Relaxed structures from a DFT study of Ta on Ru's site at the antiphase boundary on (112) in RuAl (Pm-3m)

They can include metastable forms and reference structures, such as a clean host or a free molecule. Learned potentials proposed many of the starting structures, and made any amorphous part.

A guest at one site (Al80Ru79Ta), relaxed in r2SCAN:
160
Lattice="8.4377 0 0 0 10.334 0 0 -1.3438 24.4593" pbc="T T T"
Al 2.109 1.101 0.569
Al 6.328 1.101 0.569
Ru 2.109 3.683 0.575
Ru 6.329 3.683 0.575
Al 2.11 6.267 0.572
Al 6.327 6.267 0.572
Ru 2.111 8.851 0.574
Ru 6.327 8.851 0.574
Ru 0 1.957 1.788
Ru 4.219 1.959 1.788
Al 0 4.541 1.788
Al 4.219 4.543 1.782
Ru 0 7.125 1.789
Ru 4.219 7.127 1.788
Al 0 9.708 1.785
Al 4.219 9.709 1.783
Ru 2.11 0.231 3.002
Ru 6.328 0.231 3.002
Al 2.108 2.813 3.007
Al 6.33 2.813 3.007
Ru 2.109 5.397 3.004
Ru 6.328 5.397 3.004
Al 2.108 7.981 3.004
Al 6.33 7.981 3.004
Al 0 1.094 4.218
Al 4.219 1.093 4.218
Ru 0 3.673 4.223
Ru 4.219 3.674 4.211
Al 0 6.263 4.213
Al 4.219 6.26 4.216
Ru 0 8.845 4.217
Ru 4.219 8.842 4.213
Ru 2.107 1.951 5.439
Ru 6.331 1.951 5.439
Al 2.114 4.536 5.437
Al 6.324 4.536 5.437
Ru 2.111 7.123 5.434
Ru 6.327 7.123 5.434
Al 2.113 9.706 5.432
Al 6.325 9.706 5.432
Ru 0 0.235 6.648
Ru 4.219 0.236 6.642
Al 4.219 2.82 6.648
Ru 0 5.398 6.63
Ru 4.219 5.406 6.638
Al 0 2.804 6.681
Al 0 7.979 6.652
Al 4.219 7.98 6.655
Al 2.085 1.072 7.887
Al 6.353 1.072 7.887
Ru 2.104 3.663 7.863
Ru 6.334 3.663 7.863
Al 2.107 6.238 7.877
Al 6.33 6.238 7.877
Ru 2.108 8.841 7.854
Ru 6.329 8.841 7.854
Al 4.219 4.517 9.03
Al 0 4.568 9.015
Al 0 9.699 9.049
Al 4.219 9.669 9.041
Ru 4.219 1.898 9.066
Ru 0 7.118 9.091
Ru 4.219 7.096 9.1
Ru 0 1.981 9.262
Al 2.207 2.724 10.207
Al 6.231 2.724 10.207
Al 2.117 7.894 10.222
Al 6.32 7.894 10.222
Ru 2.127 0.131 10.429
Ru 6.311 0.131 10.429
Ru 2.107 5.31 10.423
Ru 6.331 5.31 10.423
Al 4.219 1.056 11.439
Al 0 6.238 11.406
Al 0 0.806 11.516
Ru 4.219 3.654 11.528
Al 4.219 6.217 11.459
Ru 0 8.722 11.549
Ru 4.219 8.805 11.55
Ta 0 3.515 11.689
Ru 2.109 9.279 12.844
Ru 6.329 9.279 12.844
Al 2.112 1.55 12.93
Al 6.325 1.55 12.93
Ru 2.117 4.144 12.851
Ru 6.321 4.144 12.851
Al 2.088 6.725 12.942
Al 6.349 6.725 12.942
Ru 4.219 2.45 13.939
Ru 4.219 7.605 13.948
Ru 0 2.406 13.998
Ru 0 7.626 13.986
Al 4.219 -0.146 14.145
Al 0 -0.172 14.189
Al 0 5.034 14.166
Al 4.219 5.029 14.177
Ru 2.115 0.652 15.27
Ru 6.323 0.652 15.27
Al 2.116 3.234 15.338
Al 6.322 3.234 15.338
Ru 2.103 5.828 15.282
Ru 6.335 5.828 15.282
Al 2.114 8.402 15.347
Al 6.324 8.402 15.347
Al 0 1.503 16.528
Al 4.219 1.515 16.502
Ru 0 4.079 16.523
Ru 4.219 4.087 16.53
Al 0 6.679 16.516
Al 4.219 6.682 16.507
Ru 0 9.247 16.546
Ru 4.219 9.252 16.529
Al 2.111 -0.22 17.728
Al 6.327 -0.22 17.728
Ru 2.112 2.354 17.739
Ru 6.326 2.354 17.739
Al 2.107 4.943 17.728
Al 6.331 4.943 17.728
Ru 2.11 7.523 17.748
Ru 6.328 7.523 17.748
Al 0 3.216 18.949
Ru 0 0.632 18.96
Ru 4.219 0.631 18.952
Al 4.219 3.214 18.952
Ru 0 5.801 18.956
Ru 4.219 5.799 18.953
Al 0 8.382 18.963
Al 4.219 8.382 18.952
Ru 2.111 -1.085 20.172
Ru 6.327 -1.085 20.172
Al 2.111 1.498 20.167
Al 6.327 1.498 20.167
Ru 2.109 4.081 20.171
Ru 6.328 4.081 20.171
Al 2.11 6.662 20.172
Al 6.327 6.662 20.172
Al 0 -0.229 21.388
Al 4.219 -0.226 21.385
Ru 0 2.356 21.382
Ru 4.219 2.358 21.385
Al 0 4.939 21.384
Al 4.219 4.941 21.384
Ru 0 7.522 21.388
Ru 4.219 7.525 21.385
Ru 2.11 0.631 22.598
Ru 6.328 0.631 22.598
Al 2.109 3.213 22.603
Al 6.329 3.213 22.603
Ru 2.108 5.796 22.6
Ru 6.329 5.796 22.6
Al 2.109 8.38 22.604
Al 6.329 8.38 22.604
Ru 0 -1.097 23.815
Ru 4.219 -1.097 23.813
Al 0 1.487 23.816
Al 4.219 1.487 23.817
Ru 0 4.071 23.816
Ru 4.219 4.07 23.813
Al 0 6.654 23.819
Al 4.219 6.653 23.816

A guest at one site (Al80Ru79Ta), relaxed in r2SCAN:
160
Lattice="8.4377 0 0 0 10.334 0 0 -1.3438 24.4593" pbc="T T T"
Al 2.109 1.099 0.574
Al 6.328 1.097 0.563
Ru 2.109 3.686 0.562
Ru 6.328 3.682 0.576
Al 2.109 6.266 0.571
Al 6.328 6.264 0.566
Ru 2.109 8.847 0.572
Ru 6.328 8.846 0.573
Ru 4.223 1.953 1.786
Ru 8.433 1.953 1.786
Al 0.004 4.537 1.785
Al 4.214 4.537 1.785
Ru 4.22 7.118 1.787
Ru 8.436 7.118 1.787
Al 0.003 9.702 1.787
Al 4.216 9.702 1.787
Ru 2.109 0.231 3.007
Ru 6.328 0.229 2.987
Al 2.109 2.826 2.971
Al 6.328 2.811 3.011
Ru 2.109 5.401 3.004
Ru 6.328 5.395 2.998
Al 2.109 7.983 3.004
Al 6.328 7.98 3.008
Al 4.232 1.085 4.221
Al 8.425 1.085 4.221
Ru 0.002 3.672 4.215
Ru 4.217 3.672 4.215
Al 4.223 6.256 4.224
Al 8.433 6.256 4.224
Ru 0.005 8.835 4.218
Ru 4.214 8.835 4.218
Ru 2.109 1.973 5.376
Ru 6.328 1.957 5.443
Al 2.109 4.544 5.443
Al 6.328 4.532 5.439
Ru 2.109 7.124 5.443
Ru 6.328 7.117 5.438
Al 6.328 9.718 5.411
Al 2.109 9.703 5.455
Ru 0.004 0.221 6.652
Ru 4.215 0.221 6.652
Al 0.005 2.801 6.668
Al 4.213 2.801 6.668
Ru 4.22 5.39 6.654
Ru 8.437 5.39 6.654
Al 0.033 7.964 6.653
Al 4.186 7.964 6.653
Al 2.109 1.177 7.718
Ru 6.328 8.771 7.79
Al 6.328 1.065 7.88
Ru 6.328 3.635 7.876
Ru 2.109 3.685 7.879
Al 2.109 6.24 7.881
Al 6.328 6.199 7.892
Ru 2.109 8.933 8.092
Al 4.406 9.637 8.985
Al 8.25 9.637 8.985
Al 4.229 4.506 9.057
Al 8.428 4.506 9.057
Ru 0.002 7.086 9.114
Ru 4.217 7.086 9.114
Ru 0.063 1.869 9.188
Ru 4.156 1.869 9.188
Al 6.328 2.723 10.243
Al 6.328 7.881 10.223
Ta 2.109 0.011 10.251
Al 2.109 2.816 10.257
Al 2.109 7.684 10.334
Ru 6.328 0.149 10.441
Ru 6.328 5.306 10.448
Ru 2.109 5.286 10.459
Al 4.222 6.23 11.469
Al 8.434 6.23 11.469
Ru 4.228 8.866 11.481
Ru 8.428 8.866 11.481
Al 4.29 1.095 11.558
Al 8.366 1.095 11.558
Ru 4.226 3.664 11.568
Ru 8.431 3.664 11.568
Ru 6.328 4.11 12.849
Ru 6.328 9.298 12.828
Ru 2.109 9.361 12.778
Ru 2.109 4.094 12.865
Al 6.328 6.708 12.94
Al 2.109 1.572 13.001
Al 6.328 1.553 13.026
Al 2.109 6.698 12.962
Ru 4.22 7.626 13.916
Ru 8.437 7.626 13.916
Ru 4.223 2.451 13.977
Ru 8.434 2.451 13.977
Al 4.222 -0.144 14.164
Al 8.434 -0.144 14.164
Al 0.001 5.036 14.15
Al 4.217 5.036 14.15
Ru 2.109 0.647 15.283
Ru 6.328 0.644 15.304
Ru 2.109 5.821 15.272
Ru 6.328 5.821 15.265
Al 2.109 8.4 15.312
Al 6.328 8.395 15.331
Al 2.109 3.232 15.363
Al 6.328 3.234 15.36
Al 0.001 1.515 16.515
Al 4.218 1.515 16.515
Ru 0 4.092 16.529
Ru 4.219 4.092 16.529
Al -0.001 6.688 16.491
Al 4.219 6.688 16.491
Ru 0.002 9.249 16.523
Ru 4.217 9.249 16.523
Al 2.109 -0.228 17.73
Al 6.328 -0.231 17.736
Ru 2.109 2.351 17.749
Ru 6.328 2.353 17.749
Al 2.109 4.944 17.727
Al 6.328 4.945 17.724
Ru 2.109 7.52 17.73
Ru 6.328 7.518 17.736
Ru -0.001 5.8 18.947
Ru 4.22 5.8 18.947
Al 0 8.38 18.949
Al 4.219 8.38 18.949
Ru 0 0.63 18.954
Ru 4.218 0.63 18.954
Al 0.001 3.215 18.952
Al 4.218 3.215 18.952
Ru 2.109 -1.089 20.169
Ru 6.328 -1.09 20.172
Al 2.109 1.493 20.172
Al 6.328 1.493 20.171
Ru 2.109 4.082 20.167
Ru 6.328 4.081 20.169
Al 2.109 6.663 20.162
Al 6.328 6.662 20.165
Al 0.001 -0.228 21.384
Al 4.218 -0.228 21.384
Ru 0 2.356 21.383
Ru 4.219 2.356 21.383
Al 0 4.939 21.38
Al 4.219 4.939 21.38
Ru 0 7.522 21.382
Ru 4.219 7.522 21.382
Ru 2.109 0.629 22.601
Ru 6.328 0.627 22.598
Al 2.109 3.214 22.595
Al 6.328 3.211 22.602
Ru 2.109 5.797 22.596
Ru 6.328 5.796 22.596
Al 2.109 8.379 22.601
Al 6.328 8.378 22.603
Ru 0.002 -1.1 23.815
Ru 4.217 -1.1 23.815
Al 4.221 1.483 23.815
Al 8.435 1.483 23.815
Ru 0.001 4.067 23.812
Ru 4.218 4.067 23.812
Al 0 6.65 23.815
Al 4.219 6.65 23.815

A guest at one site (Al80Ru79Ta), relaxed in r2SCAN:
160
Lattice="8.4377 0 0 0 10.334 0 0 -1.3438 24.4593" pbc="T T T"
Al 2.106 1.097 0.569
Al 6.332 1.097 0.569
Ru 2.115 3.682 0.566
Ru 6.323 3.682 0.566
Al 2.107 6.267 0.567
Al 6.331 6.267 0.567
Ru 2.111 8.847 0.572
Ru 6.326 8.847 0.572
Al 0 4.569 1.728
Ru 0 1.968 1.784
Ru 4.219 1.962 1.767
Al 4.219 4.545 1.79
Ru 0 7.138 1.785
Ru 4.219 7.13 1.787
Al 0 9.718 1.785
Al 4.219 9.714 1.79
Ru 2.106 0.236 3.002
Ru 6.332 0.236 3.002
Al 2.129 2.816 3.002
Al 6.309 2.816 3.002
Ru 2.107 5.409 2.996
Ru 6.331 5.409 2.996
Al 2.11 7.99 3.016
Al 6.328 7.99 3.016
Ru 0 3.727 4.115
Al 0 1.113 4.223
Al 4.219 1.112 4.196
Ru 4.219 3.692 4.224
Al 0 6.296 4.228
Al 4.219 6.264 4.232
Ru 4.219 8.85 4.222
Ru 0 8.867 4.225
Ru 2.117 1.961 5.439
Ru 6.321 1.961 5.439
Al 2.108 4.548 5.439
Al 6.33 4.548 5.439
Ru 2.112 7.126 5.446
Ru 6.326 7.126 5.446
Al 2.08 9.708 5.441
Al 6.358 9.708 5.441
Al 0 2.936 6.388
Ru 4.219 0.201 6.593
Al 4.219 2.812 6.667
Ru 0 5.431 6.662
Ru 4.219 5.373 6.677
Al 0 8.015 6.659
Al 4.219 7.96 6.671
Ru 0 0.384 6.815
Al 2.272 1 7.84
Al 6.166 1 7.84
Al 2.116 6.24 7.9
Al 6.321 6.24 7.9
Ru 2.104 8.831 7.872
Ru 6.333 8.831 7.872
Ru 1.975 3.572 7.955
Ru 6.463 3.572 7.955
Ta 0 2.054 8.917
Al 4.219 9.693 9.047
Ru 4.219 1.966 9.126
Al 4.219 4.538 9.064
Al 0 4.744 9.097
Ru 4.219 7.111 9.125
Ru 0 7.157 9.137
Al 0 9.624 9.09
Al 2.123 7.919 10.26
Al 6.315 7.919 10.26
Ru 2.082 0.197 10.438
Ru 6.355 0.197 10.438
Al 2.2 2.756 10.378
Al 6.238 2.756 10.378
Ru 2.11 5.341 10.472
Ru 6.328 5.341 10.472
Al 0 1.065 11.532
Al 4.219 1.089 11.467
Ru 0 3.644 11.501
Al 0 6.26 11.473
Al 4.219 6.285 11.459
Ru 4.219 8.87 11.546
Ru 4.219 3.715 11.584
Ru 0 8.845 11.561
Ru 2.11 9.244 12.839
Ru 6.328 9.244 12.839
Ru 2.09 4.069 12.865
Ru 6.348 4.069 12.865
Al 2.111 6.658 12.946
Al 6.327 6.658 12.946
Al 2.121 1.49 12.971
Al 6.316 1.49 12.971
Ru 0 2.413 13.93
Ru 0 7.584 13.941
Ru 4.219 7.592 13.934
Ru 4.219 2.422 13.955
Al 4.219 -0.161 14.148
Al 4.219 5.01 14.147
Al 0 -0.171 14.157
Al 0 5.002 14.151
Ru 2.11 0.618 15.281
Ru 6.328 0.618 15.281
Al 2.106 3.197 15.346
Al 6.332 3.197 15.346
Ru 2.109 5.789 15.273
Ru 6.328 5.789 15.273
Al 2.11 8.366 15.336
Al 6.328 8.366 15.336
Al 0 1.494 16.499
Al 4.219 1.492 16.505
Ru 0 4.065 16.524
Ru 4.219 4.064 16.522
Al 0 6.66 16.498
Al 4.219 6.66 16.496
Ru 0 9.229 16.525
Ru 4.219 9.229 16.523
Al 2.11 -0.246 17.728
Al 6.327 -0.246 17.728
Ru 2.108 2.331 17.739
Ru 6.329 2.331 17.739
Al 2.11 4.921 17.723
Al 6.327 4.921 17.723
Ru 2.11 7.499 17.736
Ru 6.327 7.499 17.736
Ru 0 0.614 18.947
Al 0 3.198 18.947
Al 4.219 3.197 18.945
Ru 0 5.783 18.944
Ru 4.219 5.783 18.947
Al 0 8.364 18.948
Al 4.219 8.365 18.947
Ru 4.219 0.614 18.951
Ru 2.11 -1.101 20.167
Ru 6.328 -1.101 20.167
Al 2.109 1.481 20.166
Al 6.329 1.481 20.166
Ru 2.11 4.067 20.164
Ru 6.328 4.067 20.164
Al 2.109 6.649 20.164
Al 6.329 6.649 20.164
Al 0 -0.236 21.379
Al 4.219 -0.237 21.381
Ru 0 2.348 21.379
Ru 4.219 2.347 21.376
Al 0 4.934 21.37
Al 4.219 4.93 21.379
Ru 0 7.515 21.38
Ru 4.219 7.513 21.379
Ru 2.108 0.621 22.596
Ru 6.33 0.621 22.596
Al 2.112 3.205 22.595
Al 6.325 3.205 22.595
Ru 2.109 5.789 22.594
Ru 6.328 5.789 22.594
Al 2.11 8.371 22.6
Al 6.328 8.371 22.6
Ru 0 -1.101 23.81
Ru 4.219 -1.103 23.812
Al 0 1.485 23.811
Al 4.219 1.482 23.802
Ru 0 4.073 23.794
Ru 4.219 4.067 23.814
Al 4.219 6.648 23.811
Al 0 6.653 23.813

A guest at one site (Al80Ru79Ta), relaxed in r2SCAN:
160
Lattice="8.4377 0 0 0 10.334 0 0 -1.3438 24.4593" pbc="T T T"
Al 2.249 1.032 0.483
Al 6.189 1.032 0.483
Ru 2.001 3.59 0.636
Ru 6.437 3.59 0.636
Al 2.119 6.244 0.571
Al 6.318 6.244 0.571
Ru 2.117 8.831 0.565
Ru 6.321 8.831 0.565
Ta 0 1.972 1.8
Ru 4.219 1.963 1.792
Al 4.219 4.541 1.788
Al 0 4.708 1.79
Ru 0 7.134 1.793
Ru 4.219 7.131 1.791
Al 0 9.564 1.788
Al 4.219 9.721 1.792
Ru 2.002 0.337 2.951
Ru 6.436 0.337 2.951
Ru 2.117 5.429 3.02
Ru 6.321 5.429 3.02
Al 2.12 8.018 3.015
Al 6.318 8.018 3.015
Al 2.255 2.894 3.104
Al 6.182 2.894 3.104
Ru 0 3.594 4.104
Al 4.219 1.118 4.224
Al 0 6.257 4.238
Al 4.219 6.317 4.227
Ru 0 8.84 4.241
Ru 4.219 8.89 4.221
Ru 4.219 3.744 4.301
Al 0 1.042 4.411
Al 2.107 9.735 5.44
Al 6.33 9.735 5.44
Ru 2.117 1.978 5.472
Ru 6.321 1.978 5.472
Al 2.073 4.567 5.455
Al 6.364 4.567 5.455
Ru 2.112 7.149 5.454
Ru 6.326 7.149 5.454
Ru 0 0.237 6.731
Ru 4.219 0.255 6.662
Al 0 2.835 6.667
Al 4.219 2.827 6.705
Ru 0 5.423 6.671
Ru 4.219 5.426 6.66
Al 0 7.99 6.677
Al 4.219 8.01 6.669
Al 2.121 1.104 7.912
Al 6.316 1.104 7.912
Ru 2.107 3.701 7.885
Ru 6.331 3.701 7.885
Al 2.113 6.271 7.9
Al 6.325 6.271 7.9
Ru 2.108 8.864 7.882
Ru 6.33 8.864 7.882
Ru 0 1.972 9.131
Ru 4.219 1.976 9.147
Al 0 4.559 9.068
Al 4.219 4.565 9.062
Ru 0 7.134 9.13
Ru 4.219 7.142 9.131
Al 0 9.715 9.097
Al 4.219 9.731 9.061
Al 2.106 2.756 10.26
Al 6.332 2.756 10.26
Al 2.108 7.921 10.255
Al 6.33 7.921 10.255
Ru 2.112 0.174 10.467
Ru 6.326 0.174 10.467
Ru 2.11 5.342 10.464
Ru 6.328 5.342 10.464
Al 0 1.104 11.455
Al 4.219 1.103 11.466
Al 0 6.27 11.454
Al 4.219 6.272 11.456
Ru 0 3.693 11.56
Ru 4.219 3.695 11.557
Ru 0 8.854 11.562
Ru 4.219 8.859 11.555
Ru 2.11 4.06 12.84
Ru 6.327 4.06 12.84
Ru 2.11 9.227 12.842
Ru 6.327 9.227 12.842
Al 2.107 1.482 12.942
Al 6.331 1.482 12.942
Al 2.109 6.649 12.939
Al 6.329 6.649 12.939
Ru 0 2.412 13.936
Ru 4.219 2.412 13.932
Ru 0 7.58 13.937
Ru 4.219 7.58 13.933
Al 0 -0.167 14.138
Al 4.219 -0.169 14.139
Al 0 5.002 14.131
Al 4.219 4.999 14.138
Ru 2.109 0.61 15.265
Ru 6.328 0.61 15.265
Al 2.112 3.189 15.33
Al 6.326 3.189 15.33
Ru 2.109 5.777 15.263
Ru 6.329 5.777 15.263
Al 2.111 8.354 15.332
Al 6.327 8.354 15.332
Al 0 1.481 16.49
Al 4.219 1.485 16.482
Ru 0 4.056 16.504
Ru 4.219 4.055 16.514
Al 0 6.65 16.489
Al 4.219 6.649 16.487
Ru 0 9.219 16.511
Ru 4.219 9.221 16.515
Al 2.105 -0.257 17.714
Al 6.332 -0.257 17.714
Ru 2.112 2.323 17.726
Ru 6.326 2.323 17.726
Al 2.108 4.912 17.714
Al 6.33 4.912 17.714
Ru 2.111 7.487 17.729
Ru 6.327 7.487 17.729
Ru 0 0.608 18.94
Ru 4.219 0.607 18.922
Al 0 3.202 18.906
Al 4.219 3.189 18.941
Ru 0 5.778 18.936
Ru 4.219 5.773 18.938
Al 0 8.359 18.934
Al 4.219 8.357 18.94
Al 2.122 1.471 20.15
Al 6.316 1.471 20.15
Ru 2.109 4.059 20.156
Ru 6.329 4.059 20.156
Al 2.112 6.639 20.162
Al 6.326 6.639 20.162
Ru 2.106 9.223 20.154
Ru 6.332 9.223 20.154
Al 4.219 -0.234 21.346
Ru 0 2.363 21.309
Al 0 -0.242 21.385
Ru 4.219 2.348 21.377
Al 0 4.937 21.374
Al 4.219 4.921 21.382
Ru 0 7.51 21.366
Ru 4.219 7.509 21.374
Ru 2.118 0.617 22.574
Ru 6.319 0.617 22.574
Al 2.105 3.194 22.607
Al 6.332 3.194 22.607
Ru 2.111 5.778 22.59
Ru 6.326 5.778 22.59
Al 2.075 8.361 22.59
Al 6.363 8.361 22.59
Al 0 1.545 23.635
Ru 4.219 -1.154 23.743
Al 4.219 1.471 23.822
Ru 4.219 4.031 23.817
Ru 0 4.081 23.801
Al 4.219 6.609 23.814
Al 0 6.666 23.803
Ru 0 -1.013 23.926

A guest at one site (Al80Ru79Ta), relaxed in r2SCAN:
160
Lattice="8.4377 0 0 0 10.334 0 0 -1.3438 24.4593" pbc="T T T"
Al 2.109 0.946 0.573
Al 6.328 1.107 0.576
Ta 2.109 3.685 0.582
Ru 6.328 3.684 0.575
Al 6.328 6.263 0.572
Al 2.109 6.423 0.573
Ru 2.109 8.852 0.576
Ru 6.328 8.851 0.576
Ru 0.109 2.058 1.734
Ru 4.11 2.058 1.734
Ru 4.226 7.15 1.802
Ru 8.431 7.15 1.802
Al 4.228 9.739 1.793
Al 8.428 9.739 1.793
Al 4.364 4.616 1.882
Al 8.293 4.616 1.882
Ru 2.109 5.312 2.889
Ru 2.109 0.224 3.025
Ru 6.328 0.273 3.005
Al 6.328 2.834 3.008
Al 2.109 7.972 3.023
Al 6.328 8.031 3.012
Ru 6.328 5.46 3.085
Al 2.109 2.757 3.199
Al 0.002 1.116 4.219
Al 4.217 1.116 4.219
Al 0.037 6.282 4.235
Al 4.182 6.282 4.235
Ru 4.221 8.862 4.234
Ru 8.436 8.862 4.234
Ru 4.227 3.692 4.25
Ru 8.43 3.692 4.25
Al 2.109 4.557 5.441
Al 6.328 9.731 5.443
Ru 2.109 1.949 5.525
Ru 6.328 1.967 5.451
Al 6.328 4.549 5.481
Ru 2.109 7.139 5.461
Ru 6.328 7.141 5.453
Al 2.109 9.71 5.453
Ru 0.001 0.263 6.665
Ru 4.218 0.263 6.665
Al 4.234 2.843 6.685
Al 8.423 2.843 6.685
Ru 0.004 5.433 6.668
Ru 4.215 5.433 6.668
Al 4.221 8.009 6.674
Al 8.436 8.009 6.674
Al 2.109 1.085 7.941
Al 6.328 1.104 7.901
Ru 2.109 3.696 7.879
Ru 6.328 3.699 7.898
Al 2.109 6.266 7.909
Al 6.328 6.269 7.905
Ru 2.109 8.858 7.881
Ru 6.328 8.865 7.879
Ru 4.221 1.976 9.133
Ru 8.435 1.976 9.133
Al 0.003 4.567 9.064
Al 4.215 4.567 9.064
Ru -0.001 7.146 9.131
Ru 4.22 7.146 9.131
Al 0.001 9.731 9.061
Al 4.218 9.731 9.061
Al 2.109 2.756 10.257
Al 6.328 2.752 10.267
Al 2.109 7.923 10.257
Al 6.328 7.922 10.258
Ru 2.109 0.173 10.465
Ru 6.328 0.173 10.458
Ru 2.109 5.343 10.464
Ru 6.328 5.342 10.461
Al -0.001 1.104 11.456
Al 4.219 1.104 11.456
Al 4.221 6.273 11.454
Al 8.435 6.273 11.454
Ru 0.002 3.694 11.555
Ru 4.217 3.694 11.555
Ru 0 8.861 11.555
Ru 4.219 8.861 11.555
Ru 2.109 4.057 12.839
Ru 6.328 4.058 12.837
Ru 2.109 9.224 12.841
Ru 6.328 9.225 12.836
Al 2.109 1.479 12.937
Al 6.328 1.479 12.94
Al 2.109 6.648 12.932
Al 6.328 6.646 12.94
Ru 0 2.41 13.932
Ru 4.218 2.41 13.932
Ru 0.001 7.578 13.93
Ru 4.218 7.578 13.93
Al -0.001 -0.171 14.136
Al 4.219 -0.171 14.136
Al 4.221 4.998 14.133
Al 8.435 4.998 14.133
Ru 2.109 0.609 15.261
Ru 6.328 0.608 15.263
Al 2.109 3.187 15.33
Al 6.328 3.188 15.322
Ru 2.109 5.778 15.255
Ru 6.328 5.778 15.265
Al 2.109 8.355 15.33
Al 6.328 8.354 15.328
Al 0.002 1.48 16.487
Al 4.216 1.48 16.487
Ru 4.221 4.053 16.508
Ru 8.435 4.053 16.508
Al 0.001 6.649 16.487
Al 4.217 6.649 16.487
Ru 4.22 9.217 16.511
Ru 8.436 9.217 16.511
Al 2.109 -0.254 17.71
Al 6.328 -0.254 17.715
Ru 2.109 2.322 17.729
Ru 6.328 2.324 17.712
Al 2.109 4.924 17.681
Al 6.328 4.911 17.716
Ru 2.109 7.493 17.726
Ru 6.328 7.49 17.729
Ru 0.004 0.603 18.934
Ru 4.215 0.603 18.934
Al 4.231 3.186 18.93
Al 8.426 3.186 18.93
Ru 0 5.773 18.936
Ru 4.219 5.773 18.936
Al 4.221 8.355 18.942
Al 8.436 8.355 18.942
Al 6.328 1.484 20.13
Ru 2.109 4.085 20.092
Ru 2.109 -1.104 20.151
Ru 6.328 -1.105 20.158
Al 2.109 1.477 20.17
Ru 6.328 4.069 20.16
Al 6.328 6.639 20.166
Al 2.109 6.656 20.158
Al 0.035 -0.249 21.371
Al 4.184 -0.249 21.371
Ru 4.227 2.34 21.356
Ru 8.429 2.34 21.356
Al 0.003 4.917 21.387
Al 4.216 4.917 21.387
Ru 4.221 7.502 21.372
Ru 8.435 7.502 21.372
Al 2.109 3.268 22.419
Ru 6.328 0.568 22.526
Al 6.328 3.193 22.605
Ru 2.109 5.803 22.583
Ru 6.328 5.755 22.601
Al 6.328 8.331 22.599
Al 2.109 8.388 22.588
Ru 2.109 0.711 22.714
Al 4.36 1.414 23.725
Al 8.296 1.414 23.725
Ru 4.226 -1.121 23.805
Ru 8.431 -1.121 23.805
Al 4.228 6.625 23.813
Al 8.428 6.625 23.813
Ru 0.106 3.972 23.874
Ru 4.113 3.972 23.874
